Relaxed structures: amorphous Sr0.6P0.4O1.6 on 4H-SiC

The learned potential PET-MAD made the insulator by melting and quenching. DFT then relaxed each cell, the stacks only partly.

A cell of the glass alone (64 O, 16 P and 24 Sr atoms), relaxed in r2SCAN:
104
Lattice="11.6279 -0.5314 -0.084 -0.5314 11.4883 -0.0136 -0.084 -0.0136 12.5043" pbc="T T T"
O 9.573 1.178 0.04
O 2.89 3.355 0.206
Sr 0.389 3.001 0.345
P 0.915 10.963 0.468
O 6.129 8.556 0.6
Sr 3.964 9.751 0.607
O 0.492 5.429 0.822
O 6.566 3.741 0.987
P 7.259 5.106 0.952
Sr 2.932 5.53 1.173
P 10.196 8.905 1.209
O 6.009 6.102 1.256
O 2.472 0.12 1.408
Sr 4.205 1.954 1.528
O -0.282 10.636 1.513
O 10.855 7.638 1.701
P 5.821 7.633 1.752
O 9.055 9.423 2.037
O 8.241 5.181 2.114
O 4.296 7.7 2.073
Sr 9.181 0.338 2.197
O 6.782 1.164 2.192
Sr 10.715 5.347 2.653
O 4.515 10.969 2.882
O 6.587 7.845 3.037
O 11.265 1.351 3.069
O 4.602 3.903 3.172
P 6.271 0.288 3.387
Sr 7.036 3.472 3.567
O 2.633 2.449 3.732
Sr 1.337 0.166 3.762
O 6.848 10.821 3.834
O 9.1 2.184 3.994
O 2.49 4.927 3.951
P 3.474 3.643 4.139
O 0.993 6.818 4.092
P 10.612 2.132 4.241
Sr 8.43 8.908 4.333
O 11.246 3.512 4.382
Sr 4.643 8.839 4.438
O 5.873 1.282 4.506
O 9.702 6.61 4.646
P 2.05 6.148 4.923
O 10.653 9.907 4.87
O 2.259 9.871 4.991
O 3.236 7.016 5.245
O 8.167 4.662 5.377
O 10.868 1.393 5.603
O 3.818 3.626 5.628
Sr 0.11 8.526 5.599
O 5.808 6.489 5.711
P 9.052 5.818 5.772
O 2.584 0.64 6.072
Sr 1.339 3.063 6.251
O 1.57 5.566 6.273
O 6.544 8.832 6.274
P 2.41 10.639 6.321
O 8.172 6.978 6.48
P 6.635 7.339 6.621
Sr 4.897 1.564 6.755
O 10.027 5.353 6.831
O 3.858 10.519 6.857
Sr 9.106 2.971 7.127
Sr 10.76 10.845 7.079
O 1.39 10.068 7.331
Sr 4.113 5.773 7.37
O 10.386 8.227 7.538
O 6.931 2.122 8.016
O 6.26 7.136 8.09
O -0.187 3.748 8.167
O 5.036 3.724 8.213
O 1.2 1.683 8.393
Sr 0.206 6.149 8.437
O 7.517 4.418 8.65
Sr 5.463 9.44 8.664
P 6.421 3.344 8.83
O 10.408 1.131 8.979
P 9.988 8.392 9.008
P 0.079 2.508 9.082
O 8.521 8.821 9.232
O 3.945 7.572 9.302
O 2.525 5.544 9.476
O 10.888 9.535 9.538
O 4.126 0.895 9.656
O 10.202 7.027 9.747
O 1.484 7.796 9.831
Sr 1.641 10.44 9.797
Sr 7.745 6.44 9.977
P 2.782 6.969 10.095
O 6.527 0.025 10.159
O 6.138 3.11 10.311
O 0.545 2.993 10.442
Sr 3.299 3.197 10.417
P 5.066 0.13 10.614
O 3.973 10.161 10.649
Sr 9.407 10.987 10.905
O 2.975 6.895 11.611
O 0.829 0.363 11.895
Sr 7.293 1.929 12.045
Sr 0.098 7.429 12.007
O 5.003 0.699 12.054
O 7.778 5.451 12.124
O 9.884 8.862 12.222
O 1.38 9.64 12.4

A cell of the glass alone (64 O, 16 P and 24 Sr atoms), relaxed in r2SCAN:
104
Lattice="12.0397 0.586 -0.4348 0.586 11.7068 0.2821 -0.4348 0.2821 11.7539" pbc="T T T"
Sr 9.388 8.646 -0.108
Sr 6.903 5.028 0.028
O 3.508 5.402 0.052
Sr 8.3 1.611 0.365
P 11.748 6.529 0.773
O 7.315 11.108 0.856
O 11.576 5.001 1.02
Sr 3.136 7.799 1.033
O 5.022 3.735 1.106
O 7.732 7.033 1.231
P 11.084 11.023 1.234
O 2.471 3.418 1.289
P 3.655 4.361 1.305
O 4.008 11.088 1.47
O 10.196 0.695 1.578
O 7.98 3.646 1.621
O 1.12 6.364 1.629
O 10.706 7.225 1.684
O 0.55 10.139 1.67
O 10.328 9.92 2.009
O 5.537 7.918 2.194
O 3.643 5.302 2.508
Sr 9.444 5.275 2.487
P 6.961 7.433 2.511
Sr 6.143 10.549 3.062
O 2.684 8.528 3.182
Sr 6.252 3.636 3.335
O 7.707 8.553 3.274
O 6.93 6.187 3.446
Sr 0.418 8.044 3.359
Sr 2.187 10.856 3.478
Sr 1.506 4.086 3.674
O 6.036 1.186 3.781
O 0.421 1.504 3.888
Sr 10.181 0.884 3.952
O 10.794 4.634 4.427
Sr 4.048 7.075 4.353
Sr 9.772 9.394 4.366
O 12.005 10.508 4.404
O 4.091 3.223 4.56
O 8.525 11.456 4.684
P 7.133 0.995 4.851
O 8.089 2.234 4.871
O 0.297 6.032 4.89
O 4.389 10.744 4.894
O 9.877 6.872 5.019
P 11.139 5.976 5.148
P 0.734 1.439 5.401
O 5.659 8.719 5.418
P 4.184 4.207 5.733
O 5.533 4.975 5.728
O 2.999 5.182 5.702
O 11.468 1.938 5.784
O 1.548 2.674 5.789
Sr 7.501 7.235 5.79
O 2.164 11.886 5.938
P 4.602 9.682 5.999
Sr 3.886 1.083 6.12
O 6.481 0.814 6.23
O 3.349 8.87 6.374
Sr 9.835 3.524 6.525
O 11.411 5.593 6.631
O 9.042 9.237 6.748
O 4.128 3.375 7.046
Sr 1.037 9.894 6.953
O 10.634 11.167 7.202
O 5.076 10.394 7.294
O 11.415 8.801 7.517
P 10.211 9.746 7.628
O 7.738 5.893 7.833
Sr 1.794 3.802 7.883
O 6.796 8.198 8.138
Sr 7.41 10.701 8.146
O 2.649 1.217 8.435
O 8.848 2.424 8.432
Sr 5.951 4.143 8.388
Sr 10.698 6.794 8.798
P 7.258 6.937 8.891
O 9.694 9.853 9.088
P 1.458 0.788 9.242
O 10.086 4.468 9.182
Sr 4.529 8.674 9.178
O 1.364 11.193 9.152
O 0.443 1.927 9.396
O 3.633 4.732 9.507
Sr 10.962 12.161 9.502
P 9.129 3.357 9.636
O 5.978 6.375 9.574
O 2.771 7.127 9.905
O 8.354 7.193 9.911
O 6.62 0.69 10.022
O 1.242 5.081 10.087
O 7.766 3.831 10.2
P 2.665 5.653 10.229
O 6.448 10.009 10.494
O 9.863 2.538 10.724
O 1.921 0.584 10.842
O 11 7.238 11.097
O 3.43 9.907 11.147
P 6.449 11.393 11.15
O 4.916 11.939 11.134
Sr 0.046 3.249 11.484
O 10.056 11.286 11.559
P 3.592 11.294 11.722

A cell of the glass alone (64 O, 16 P and 24 Sr atoms), relaxed in r2SCAN:
104
Lattice="11.6691 0.411 -0.3643 0.411 12.5273 -0.1398 -0.3643 -0.1398 12.1098" pbc="T T T"
P 8.126 6.94 -0.299
O 7.64 11.207 -0.266
O 4.051 5.383 -0.166
O 7.313 8.218 -0.199
O 4.038 7.905 -0.073
O 0.949 12.075 -0.114
O 1.854 2.846 0
P 1.848 10.851 0.018
P 8.287 12.509 0.086
O 10.926 5.581 0.303
P 5.465 1.604 0.597
O 4.412 0.519 0.68
O 2.092 6.556 0.852
O 6.893 0.92 1.106
O 8.967 6.959 1.097
O 9.486 12.248 1.108
P 10.053 5.795 1.51
O 2.093 10.491 1.463
Sr 11.406 1.232 1.592
O 5.239 2.741 1.572
Sr 2.976 4.175 1.766
O 9.24 4.519 1.757
O 5.143 9.985 1.784
Sr 6.776 4.595 2.113
Sr 3.362 8.453 2.286
O 9.991 10.013 2.372
Sr 7.1 9.167 2.508
P 9.537 11.434 2.575
Sr 3.985 11.955 2.616
O 10.697 6.324 2.763
O 8.135 11.476 3.136
O 1.82 1.272 3.213
O 4.477 5.922 3.209
O 10.515 12.379 3.264
O 6.886 6.699 3.359
O 11.43 2.679 3.73
O 1.98 3.636 4.031
P 5.51 6.729 4.049
Sr 11.212 8.44 4.015
O 7.514 3.522 4.109
O 5.1 8.213 4.162
O 1.898 8.827 4.204
Sr 6.989 1.135 4.261
P 1.321 2.277 4.285
O 4.936 0.306 4.384
Sr 9.806 4.452 4.376
O 2.32 11.271 4.838
Sr 11.83 12.865 5.222
P 1.847 9.876 5.33
O 5.536 6.147 5.481
O 1.548 1.745 5.735
O 10.13 6.733 5.733
O 0.358 10.014 5.755
Sr 2.899 5.258 5.878
O 0.239 4.545 6.128
Sr 3.629 0.179 6.172
Sr 6.712 4.125 6.196
O 0.883 6.928 6.211
O 4.396 3.058 6.301
P 11.474 6.33 6.341
O 2.704 9.467 6.535
Sr 4.906 8.452 6.684
O 7.732 1.708 6.826
O 9.238 3.739 6.876
O 5.396 10.902 7.153
O 10.272 1.48 7.284
P 8.989 2.342 7.455
O 3.637 6.789 7.719
P 4.175 2.975 7.816
O 11.561 6.232 7.876
Sr 0.44 3.166 8.047
O 2.934 3.811 8.205
O 4.01 1.52 8.304
Sr 1.655 8.022 8.271
O 5.45 3.565 8.497
P 5.979 10.787 8.556
O 7.444 11.274 8.615
O 8.728 2.431 8.998
O 5.96 9.29 9.011
Sr 6.466 1.172 9.204
O 0.416 10.538 9.203
O 10.988 8.719 9.371
Sr 4.32 5.532 9.545
O 5.171 11.629 9.574
Sr 10.309 0.503 9.797
P 11.355 10.109 9.86
O 0.721 1.538 10.025
Sr 8.284 9.34 10.015
O 11.462 4.188 10.073
O 10.114 10.808 10.402
Sr 2.981 0.596 10.538
O 2.165 6.567 10.451
Sr 11.463 6.61 10.489
O 8.768 6.861 10.653
Sr 8.98 3.944 10.976
O 8.07 0.705 11.235
P 0.317 2.518 11.171
O 5.289 1.895 11.265
O 2.738 10.88 11.287
O 10.743 2.348 11.549
O 0.673 9.447 11.482
Sr 4.943 9.821 11.559
O 7.016 5.473 11.775
P 2.812 6.515 11.869

A cell of the glass alone (64 O, 16 P and 24 Sr atoms), relaxed in r2SCAN:
104
Lattice="11.4514 0.0972 -0.28 0.0972 12.5335 0.0582 -0.28 0.0582 11.6493" pbc="T T T"
O 7.74 2.295 0.114
P 11.273 4.342 0.064
O 11.377 11.066 0.145
O 0.965 5.263 0.239
P 2.434 8.128 0.339
O 0.355 2.79 0.389
O 9.083 9.87 0.423
P 6.43 1.696 0.549
Sr 8.06 4.676 0.461
O 7.065 7.005 0.488
O 6.477 0.169 0.571
O 2.728 9.619 0.592
Sr 3.507 5.278 0.894
Sr 4.711 11.071 0.924
P 10.353 10.408 1.044
O 10.465 4.619 1.362
O 5.794 8.884 1.588
O 2.963 0.106 1.697
O 2.225 7.449 1.73
O 5.782 2.344 1.766
P 6.45 7.492 1.808
O 9.695 11.694 1.863
O 10.975 9.474 2.069
O 5.376 6.469 2.283
Sr 11.417 6.856 2.296
Sr 1.725 10.897 2.526
Sr 11.309 2.643 2.767
Sr 7.791 10.099 2.79
O 8 4.637 2.93
O 7.472 7.684 2.956
O 5.77 11.521 3.163
O 9.315 1.123 3.285
P 10.09 12.306 3.316
Sr 4.322 1.239 3.428
O 3.398 5.044 3.434
O 2.375 2.757 3.648
O 0.921 4.749 3.716
Sr 3.721 7.664 3.696
O 0.149 12.379 3.653
O 3.757 10.207 4.004
P 2.304 4.209 4.146
O 9.665 6.299 4.109
Sr 5.715 4.58 4.162
P 8.846 4.99 4.155
O 9.519 11.286 4.284
P 5.153 10.791 4.36
O 9.822 3.831 4.488
O 1.373 7.437 4.783
O 6.13 9.691 4.827
O 5.712 2.406 5.097
Sr 8.08 2.129 5.161
O 7.843 5.108 5.342
O 4.943 11.815 5.499
Sr 7.529 7.532 5.597
O 2.413 4.341 5.672
O 4.997 6.691 5.664
Sr 0.011 5.289 6.008
P 1.497 8.111 6.149
O 1.018 9.551 6.122
O 3.156 8.264 6.353
Sr 10.479 11.262 6.597
O 8.34 12.552 6.637
Sr 2.886 10.988 6.654
O 2.456 1.038 6.838
O 8.694 9.402 6.752
P 4.416 7.344 6.934
O -0.114 1.327 6.968
Sr 4.952 1.498 7.187
Sr 6.579 10.7 7.223
O 0.947 7.278 7.272
O 5.446 8.346 7.466
P 1.171 0.906 7.684
O 8.284 2.273 7.66
P 8.195 0.772 7.945
O 3.912 6.417 8
Sr 2.502 4.214 8.14
O 1.107 11.914 8.085
P 8.992 8.945 8.232
O 0.205 4.621 8.25
O 8.971 7.417 8.264
O 4.529 11.759 8.257
O 6.835 0.376 8.558
O 10.374 9.517 8.615
Sr 10.46 2.848 8.783
O 4.792 3.31 8.832
O 9.318 0.286 8.876
O 1.332 1.729 8.993
O 3.196 9.824 9.033
O 7.861 9.575 9.084
Sr 11.161 6.644 9.266
P 4.058 11.006 9.509
Sr 5.395 7.964 10.081
Sr 0.939 10.362 10.074
P 4.678 3.465 10.335
O 5.313 10.475 10.265
O 3.231 11.903 10.444
O 9.987 4.612 10.55
Sr 7.784 11.64 10.576
O 3.181 3.636 10.702
O 5.061 2.036 10.973
O 5.472 4.581 10.981
O 0.894 8.106 11.119
O 3.333 7.457 11.316
Sr 2.153 1.429 11.383

A cell of the glass alone (64 O, 16 P and 24 Sr atoms), relaxed in r2SCAN:
104
Lattice="11.9394 0.2311 -0.2834 0.2311 11.473 -0.339 -0.2834 -0.339 11.9456" pbc="T T T"
Sr 7.951 9.802 -0.456
P 11.711 3.679 -0.287
O 10.022 8.501 -0.301
O 1.68 9.602 -0.27
Sr 9.965 1.156 -0.068
Sr 4.314 10.455 -0.072
P 1.19 11.041 -0.064
Sr 9.358 6.226 -0.014
O 11.79 5.279 0.105
P 6.149 1.372 0.323
P 1.143 6.061 0.271
P 5.646 7.654 0.324
O 2.145 0.551 0.392
Sr 3.456 3.077 0.351
O 2.378 5.23 0.544
O 11.798 2.89 1
O 5.964 8.953 1.119
O 5.929 2.603 1.225
O 0.272 11.101 1.193
O 6.175 0.14 1.278
O 5.173 6.589 1.306
O 1 7.092 1.373
O 9.257 10.756 1.591
Sr 11.193 9.056 1.687
O 9.014 4.037 1.78
Sr 6.607 4.846 1.997
O 8.219 6.81 2.231
O 9.27 1.65 2.391
O 4.21 4.186 2.647
Sr 3.159 6.419 2.609
O 10.689 6.805 2.707
O 2.753 2.217 3.017
P 9.107 3.164 2.996
P 9.158 0.194 3.143
Sr 0.415 1.398 3.246
P 9.284 7.06 3.296
Sr 6.866 9.543 3.328
Sr 5.745 1.43 3.43
O 10.675 11.5 3.586
P 3.316 3.474 3.683
O 7.783 3.144 3.786
O 9.182 8.542 3.759
O 10.313 3.34 3.913
O 7.936 0.223 4.043
O 2.223 4.496 4.111
O 6.246 5.846 4.148
O 5.199 11.093 4.442
Sr 11.709 5.35 4.54
O 9.177 6.166 4.565
O 4.198 3.075 4.907
O 4.116 6.995 4.854
P 5.616 6.768 5.178
O 6.303 8.138 5.262
O 0.352 1.408 5.654
Sr 7.703 4.668 5.743
Sr 4.005 9.375 5.797
O 1.726 8.374 5.916
O 11.508 7.331 6.008
Sr 9.199 8.206 6.258
Sr 10.119 0.982 6.478
Sr 3.427 4.963 6.518
O 5.711 6.024 6.537
Sr 4.682 1.225 6.679
O 1.255 3.546 6.677
P 1.047 2.025 6.864
P 0.888 7.603 6.929
O 2.353 1.289 7.196
O 1.652 6.323 7.436
O 10.062 10.396 7.41
O 8.408 6.249 7.576
O 4.882 10.842 7.748
O 8.893 3.79 7.756
O 7.851 9.455 7.968
O 0.091 1.847 8.087
O 4.466 8.423 8.119
O 8.017 0.587 8.161
O 5.107 3.218 8.178
O 0.625 8.416 8.21
P 8.756 10.653 8.247
P 8.992 5.153 8.518
P 4.649 9.8 8.836
Sr 6.22 6.87 8.93
Sr 0.658 4.378 9
O 4.014 5.329 8.991
O 10.39 5.534 8.955
P 4.332 3.861 9.394
Sr 7.278 2.644 9.543
O 3.284 10.1 9.523
O 2.993 3.119 9.628
Sr 2.565 7.554 9.594
Sr 1.776 0.798 9.676
O 8.016 5.069 9.723
Sr 11.085 8.93 9.81
O 9.148 10.655 9.757
O 5.723 9.666 9.915
O 5.222 3.773 10.63
O 0.041 11.111 10.66
O 0.793 6.268 10.797
O 0.668 2.85 11.018
O 10.067 3.155 11.006
O 4.222 7.642 11.302
O 4.64 0.893 11.356
O 7.199 1.118 11.507
O 6.638 6.928 11.487

A cell of the glass alone (64 O, 16 P and 24 Sr atoms), relaxed in r2SCAN:
104
Lattice="11.9843 0.1478 -0.0822 0.1478 12.0843 -0.3108 -0.0822 -0.3108 11.5787" pbc="T T T"
P 2.998 8.198 -0.208
O 6.759 7.599 -0.091
O 3.69 9.499 -0.145
O 6.5 11.187 -0.088
Sr 4.795 3.804 0.328
Sr 8.248 9.248 0.306
Sr 8.447 5.842 0.427
O 2.554 4.991 0.765
O 10.936 10.939 0.908
O 3.508 7.314 1.002
O 10.707 5.242 1.267
O 9.891 1.193 1.399
P 6.216 11.396 1.429
O 6.27 5.299 1.599
O 4.73 11.746 1.631
Sr 11.93 8.821 1.693
P 2.671 6.089 1.822
Sr 11.769 3.177 1.877
P 10.729 12.121 1.889
O 1.315 6.669 2.144
O 6.668 10.113 2.145
O 6.891 0.524 2.231
Sr 5.905 7.646 2.196
O 8.485 7.78 2.31
O 11.916 0.611 2.712
O 5.773 3.189 2.817
O 8.114 4.149 2.823
P 6.605 4.495 2.875
O 3.629 5.835 2.939
O 9.861 11.654 3.068
Sr 9.794 6.024 3.374
O 1.386 9.687 3.519
Sr 8.442 1.821 3.598
O 1.627 3.361 3.566
Sr 4.8 1.246 3.816
O 10.815 8.39 3.937
Sr 8.42 9.655 3.915
O 10.632 3.646 4.116
O 6.329 5.346 4.103
O 3.348 8.358 4.623
P 2.025 9.053 4.736
O 5.946 11.398 4.809
P 1.97 3.06 4.988
Sr 0.54 -0.091 5.122
O 6.06 8.219 5.087
O 2.634 1.69 5.162
Sr 4.39 6.095 5.266
O 1.004 7.907 5.317
P 11.367 8.149 5.33
P 10.916 3.079 5.488
O 6.807 1.554 5.554
O 10.441 1.635 5.582
O 0.528 2.89 5.835
O 2.622 4.178 5.799
O 11.021 6.737 5.814
O 2.083 10.121 5.843
O 8.26 11.573 5.878
O 8.421 8.158 6.006
P 6.693 0.106 6.097
P 6.922 7.908 6.311
O 11.058 9.283 6.294
Sr 4.566 10.104 6.473
O 10.384 3.937 6.635
O 6.773 6.464 6.812
Sr 0.67 5.172 7.279
Sr 9.13 6.01 7.415
O 6.026 0.063 7.483
O 6.511 8.867 7.474
O 0.664 -0.07 7.621
O 4.045 6.541 7.74
Sr 9.144 1.51 7.772
Sr 8.784 10.028 7.821
Sr 0.883 9.454 8.045
O 3.165 0.018 8.263
O 1.65 7.094 8.325
Sr 4.794 1.989 8.421
O 3.358 8.908 8.387
P 3.116 7.412 8.534
P 1.715 0.246 8.661
O 7.249 2.65 8.725
O 1.661 1.818 9.025
O 10.986 6.76 8.987
O 11.115 1.967 9.168
Sr 6.136 6.891 9.304
O 8.812 7.968 9.275
O 0.515 3.966 9.396
O 7.961 5.027 9.361
O 10.894 9.321 9.392
O 8.92 -0.117 9.515
O 5.56 4.29 9.583
O 1.535 11.526 9.626
P 7.038 3.834 9.683
P 10.301 7.927 9.723
P 0.368 2.506 9.784
O 3.472 7.042 10.093
Sr 10.936 -0.154 10.682
O 4.941 1.429 10.672
Sr 3.976 11.456 10.739
Sr 7.348 0.905 11.097
O 7.333 3.375 11.123
O 10.366 7.661 11.245
O 0.528 2.239 11.265
Sr 0.169 5.543 11.305
O 1.412 7.871 11.311
